Relaxed surfaces of Y4HfN5 (I4)

Miller indices refer to the conventional cell with roughly a = 7.6 Å, c = 4.8 Å. A slab's termination, or an adsorbate's site, needn't be the most stable one. Unless it was free, the lattice is the bulk crystal's, which may come from another functional.

A (001) slab (4 Hf, 20 N and 16 Y atoms), relaxed in r2SCAN with the first 20 atoms held:
40
Lattice="7.597 0 0 0 7.597 0 0 0 22.596" pbc="T T F"
N 2.134 0.714 6.48
Y 4.6 1.512 6.477
N 6.883 2.134 6.48
Y 1.512 2.997 6.477
Y 6.085 4.6 6.477
N 0.714 5.463 6.48
Y 2.997 6.085 6.477
N 5.463 6.883 6.48
N 3.798 3.798 6.613
Hf 0 0 6.681
Y 2.274 0.763 8.839
N 4.514 1.642 8.838
Y 6.834 2.274 8.839
N 1.642 3.083 8.838
Hf 3.798 3.798 8.807
N 5.955 4.514 8.838
Y 0.763 5.323 8.839
N 3.083 5.955 8.838
Y 5.323 6.834 8.839
N 0 0 8.882
Y 4.566 1.5 11.236
Y 1.5 3.031 11.236
Y 6.097 4.566 11.236
Y 3.031 6.097 11.236
Hf 0 0 11.327
N 2.173 0.727 11.31
N 6.87 2.173 11.31
N 3.798 3.798 11.307
N 0.727 5.424 11.31
N 5.424 6.87 11.31
Hf 3.798 3.798 13.42
N 0 0 13.507
Y 2.289 0.811 13.638
N 4.511 1.661 13.616
Y 6.786 2.289 13.638
N 1.661 3.086 13.616
N 5.936 4.511 13.616
Y 0.811 5.308 13.638
N 3.086 5.936 13.616
Y 5.308 6.786 13.638

A (001) slab with O added as an adsorbate (4 Hf, 20 N, 1 O and 16 Y atoms), relaxed in r2SCAN with the first 20 atoms held:
41
Lattice="7.597 0 0 0 7.597 0 0 0 22.596" pbc="T T F"
Y 2.276 0.792 6.492
N 4.517 1.658 6.494
Y 6.805 2.276 6.492
N 1.658 3.08 6.494
N 5.939 4.517 6.494
Y 0.792 5.321 6.492
N 3.08 5.939 6.494
Y 5.321 6.805 6.492
N 0 0 6.611
Hf 3.798 3.798 6.668
N 3.798 3.798 8.807
Hf 0 0 8.882
N 2.156 0.716 8.852
Y 4.562 1.525 8.85
N 6.881 2.156 8.852
Y 1.525 3.035 8.85
Y 6.072 4.562 8.85
N 0.716 5.441 8.852
Y 3.035 6.072 8.85
N 5.441 6.881 8.852
N 5.937 4.521 11.223
Y 2.319 0.751 11.294
N 4.527 1.626 11.281
Y 6.81 2.341 11.295
N 1.591 3.076 11.31
Y 0.77 5.29 11.337
N 3.075 5.952 11.25
Y 5.291 6.794 11.271
N 0.029 7.596 11.274
Hf 3.81 3.833 11.395
Hf -0.001 0.003 13.432
N 3.746 3.693 13.403
N 5.561 7.014 13.47
N 2.187 0.746 13.62
N 6.912 2.119 13.621
Y 4.627 1.523 13.678
Y 1.496 2.979 13.711
N 0.681 5.496 13.688
Y 3.031 6.061 14.006
Y 5.91 4.772 14.105
O 4.432 5.432 15.424

A (001) slab with O added as an adsorbate (4 Hf, 20 N, 1 O and 16 Y atoms), relaxed in r2SCAN with the first 20 atoms held:
41
Lattice="7.597 0 0 0 7.597 0 0 0 22.596" pbc="T T F"
N 2.134 0.714 6.48
Y 4.6 1.512 6.477
N 6.883 2.134 6.48
Y 1.512 2.997 6.477
Y 6.085 4.6 6.477
N 0.714 5.463 6.48
Y 2.997 6.085 6.477
N 5.463 6.883 6.48
N 3.798 3.798 6.613
Hf 0 0 6.681
Y 2.274 0.763 8.839
N 4.514 1.642 8.838
Y 6.834 2.274 8.839
N 1.642 3.083 8.838
Hf 3.798 3.798 8.807
N 5.955 4.514 8.838
Y 0.763 5.323 8.839
N 3.083 5.955 8.838
Y 5.323 6.834 8.839
N 0 0 8.882
N 2.144 0.723 11.209
N 6.875 2.16 11.236
Y 4.564 1.497 11.327
Y 1.499 3.001 11.262
N 3.829 3.797 11.284
Y 6.112 4.545 11.284
N 0.731 5.416 11.268
Y 3.015 6.134 11.285
N 5.382 6.875 11.296
Hf 0.014 0.04 11.367
Hf 3.797 3.801 13.428
N 7.545 7.494 13.388
N 1.759 3.213 13.462
N 5.989 4.548 13.608
N 3.113 5.919 13.61
N 4.482 1.697 13.678
Y 0.824 5.325 13.664
Y 5.297 6.78 13.697
Y 6.833 2.262 13.997
Y 2.11 0.972 14.098
O 0.631 1.63 15.419

A (001) slab with O added as an adsorbate (4 Hf, 20 N, 1 O and 16 Y atoms), relaxed in r2SCAN with the first 20 atoms held:
41
Lattice="7.597 0 0 0 7.597 0 0 0 22.596" pbc="T T F"
Y 2.276 0.792 6.492
N 4.517 1.658 6.494
Y 6.805 2.276 6.492
N 1.658 3.08 6.494
N 5.939 4.517 6.494
Y 0.792 5.321 6.492
N 3.08 5.939 6.494
Y 5.321 6.805 6.492
N 0 0 6.611
Hf 3.798 3.798 6.668
N 3.798 3.798 8.807
Hf 0 0 8.882
N 2.156 0.716 8.852
Y 4.562 1.525 8.85
N 6.881 2.156 8.852
Y 1.525 3.035 8.85
Y 6.072 4.562 8.85
N 0.716 5.441 8.852
Y 3.035 6.072 8.85
N 5.441 6.881 8.852
N 0 0 11.025
Y 2.252 0.755 11.305
N 4.522 1.63 11.32
Y 6.842 2.252 11.305
N 1.63 3.075 11.32
N 5.967 4.522 11.32
Y 0.755 5.345 11.305
N 3.075 5.967 11.32
Y 5.345 6.842 11.305
Hf 3.798 3.798 11.406
N 3.798 3.798 13.5
N 2.233 0.735 13.617
N 6.862 2.233 13.617
N 0.735 5.364 13.617
N 5.364 6.862 13.617
Y 4.598 1.493 13.723
Y 1.493 2.999 13.723
Y 6.104 4.598 13.723
Y 2.999 6.104 13.723
Hf 0 0 14.033
O 0 0 15.821

A (001) slab (4 Hf, 20 N and 16 Y atoms), relaxed in r2SCAN with the first 20 atoms held:
40
Lattice="7.597 0 0 0 7.597 0 0 0 22.596" pbc="T T F"
Y 2.276 0.792 6.492
N 4.517 1.658 6.494
Y 6.805 2.276 6.492
N 1.658 3.08 6.494
N 5.939 4.517 6.494
Y 0.792 5.321 6.492
N 3.08 5.939 6.494
Y 5.321 6.805 6.492
N 0 0 6.611
Hf 3.798 3.798 6.668
N 3.798 3.798 8.807
Hf 0 0 8.882
N 2.156 0.716 8.852
Y 4.562 1.525 8.85
N 6.881 2.156 8.852
Y 1.525 3.035 8.85
Y 6.072 4.562 8.85
N 0.716 5.441 8.852
Y 3.035 6.072 8.85
N 5.441 6.881 8.852
Y 2.302 0.771 11.245
Y 6.826 2.303 11.245
Y 0.77 5.295 11.245
Y 5.294 6.827 11.245
N 0 0.001 11.293
N 4.525 1.63 11.319
N 1.63 3.072 11.319
N 5.967 4.526 11.319
N 3.071 5.967 11.319
Hf 3.798 3.799 11.355
Hf 0.001 0.001 13.42
N 3.798 3.798 13.512
N 2.134 0.711 13.628
Y 4.614 1.506 13.647
N 6.887 2.136 13.627
Y 1.505 2.985 13.647
Y 6.091 4.615 13.648
N 0.711 5.46 13.626
Y 2.983 6.091 13.648
N 5.46 6.887 13.626

A (112) slab (5 Hf, 25 N and 20 Y atoms), relaxed in r2SCAN with the first 20 atoms held:
50
Lattice="5.8864 0 0 0 10.7438 0 0 0 26.7222" pbc="T T F"
N 5.869 0 11.204
Y 0.975 2.148 11.601
N 0.931 7.403 11.58
N 1.855 4.353 11.994
Y 1.961 9.676 12.043
N 3.05 1.019 12.53
Y 2.943 6.44 12.483
Y 3.929 3.224 12.924
N 3.974 8.713 12.944
Hf 4.916 0 13.332
N 4.885 5.372 13.401
N 5.833 2.031 13.777
Y 5.878 7.519 13.798
Y 0.977 4.304 14.239
N 0.871 9.725 14.19
Y 1.959 1.068 14.679
N 2.066 6.39 14.726
N 2.99 3.341 15.14
Y 2.945 8.596 15.121
Hf 3.932 5.372 15.528
Y 4.289 9.821 7.687
N 5.208 0.96 8.276
Y 0.164 3.14 8.557
N 0.081 8.919 8.681
N 0.977 5.274 9.221
Hf 0.921 0.016 9.26
Y 1.763 7.459 9.3
N 1.861 2.088 9.45
N 2.92 9.708 9.609
Y 2.909 4.364 9.917
Y 3.883 1.132 10.231
N 3.953 6.357 10.419
N 4.954 3.311 10.621
Y 4.835 8.508 10.682
Hf 5.861 5.374 11.053
N 3.893 10.74 15.565
Y 4.972 2.233 16.05
N 4.853 7.441 16.069
N 5.876 4.367 16.294
Y 0.022 9.609 16.491
Y 1.002 6.366 16.796
N 0.988 1.027 17.119
N 2.049 8.646 17.264
Y 2.169 3.313 17.403
N 2.943 5.474 17.461
Hf 2.986 10.722 17.484
N 3.836 1.823 18.054
Y 3.752 7.567 18.131
N 4.595 9.772 18.452
Y 5.513 0.909 19.038

A (100) slab (3 Hf, 15 N and 12 Y atoms), relaxed in r2SCAN with the first 10 atoms held:
30
Lattice="4.8135 0 0 0 7.597 0 0 0 25.9341" pbc="T T F"
Y 2.405 1.525 11.448
N 4.81 1.642 11.496
N 2.448 3.798 12.212
Hf 4.779 3.798 12.212
N 4.81 5.955 12.928
Y 2.405 6.072 12.975
Y 4.811 0.763 13.737
N 2.403 0.716 13.854
N 4.81 3.083 14.368
Y 2.405 3.035 14.486
Y 4.808 5.558 7.681
N 2.381 5.688 7.745
N 4.733 7.572 8.507
Hf 2.449 7.56 8.651
N 2.392 2.091 9.163
Y 0 2.191 9.203
Y 2.401 4.48 9.804
N 4.809 4.526 9.841
N 2.409 6.86 10.594
Y 0.002 6.791 10.747
Y 4.811 5.348 15.202
N 2.404 5.394 15.306
Hf 2.404 0.056 16.147
N 4.811 0.025 16.15
N 2.405 2.211 16.675
Y 4.811 2.354 16.677
Y 2.404 4.544 17.457
N 4.811 4.588 17.523
N 2.404 6.757 18.05
Y 4.811 6.684 18.237

A (110) slab (3 Hf, 15 N and 12 Y atoms), relaxed in r2SCAN with the first 14 atoms held:
30
Lattice="4.8135 0 0 2.4068 5.3719 0 0 0 30.4525" pbc="T T F"
Y 2.405 4.304 11.942
N 4.81 4.353 12.059
Y 4.811 2.148 13.022
N 2.403 2.031 13.071
N 0.041 0 14.09
Hf 2.372 0 14.09
N 4.81 3.341 15.108
Y 2.405 3.224 15.158
N 2.403 1.019 16.121
Y 4.811 1.068 16.237
Y 4.811 4.304 17.314
N 2.403 4.353 17.431
N 4.81 2.031 18.443
Y 2.405 2.148 18.394
Y 2.409 1.96 7.647
N 4.84 1.815 7.768
N 2.527 0.099 8.792
Hf 4.74 0.116 8.901
N 2.408 3.32 9.537
Y 4.813 3.281 9.627
N 4.808 1.032 10.756
Y 2.399 1.079 10.926
Hf 0.014 0.024 19.411
N 2.38 0.015 19.46
Y 4.809 3.213 20.634
N 2.404 3.336 20.598
N 4.808 0.936 21.394
Y 2.403 1.04 21.516
Y 2.402 4.474 22.604
N 4.812 4.478 22.579

A (110) slab (3 Hf, 15 N and 12 Y atoms), relaxed in r2SCAN:
30
Lattice="4.8135 0 0 2.4068 5.3719 0 0 0 30.3389" pbc="T T F"
Y 2.405 4.144 7.756
N 4.812 4.283 7.921
N 2.405 2.152 8.81
Y 4.812 2.204 8.818
Hf 2.404 0.033 9.693
N 2.407 5.356 9.683
N 4.812 3.3 10.825
Y 2.405 3.237 10.934
N 2.405 1.023 11.825
Y 4.812 1.071 11.96
Y 4.812 4.32 13.021
N 2.405 4.352 13.123
N 4.812 2.029 14.143
Y 2.405 2.146 14.117
N 2.42 0 15.169
Hf 4.801 0 15.169
Y 4.812 3.226 16.222
N 2.405 3.342 16.196
N 4.811 1.02 17.216
Y 2.405 1.052 17.318
Y 2.405 4.301 18.379
N 4.812 4.348 18.514
Y 4.812 2.135 19.404
N 2.405 2.072 19.514
Hf 4.811 5.338 20.646
N 4.814 0.016 20.656
Y 2.405 3.168 21.521
N 4.812 3.219 21.529
N 2.406 1.088 22.418
Y 4.812 1.228 22.582
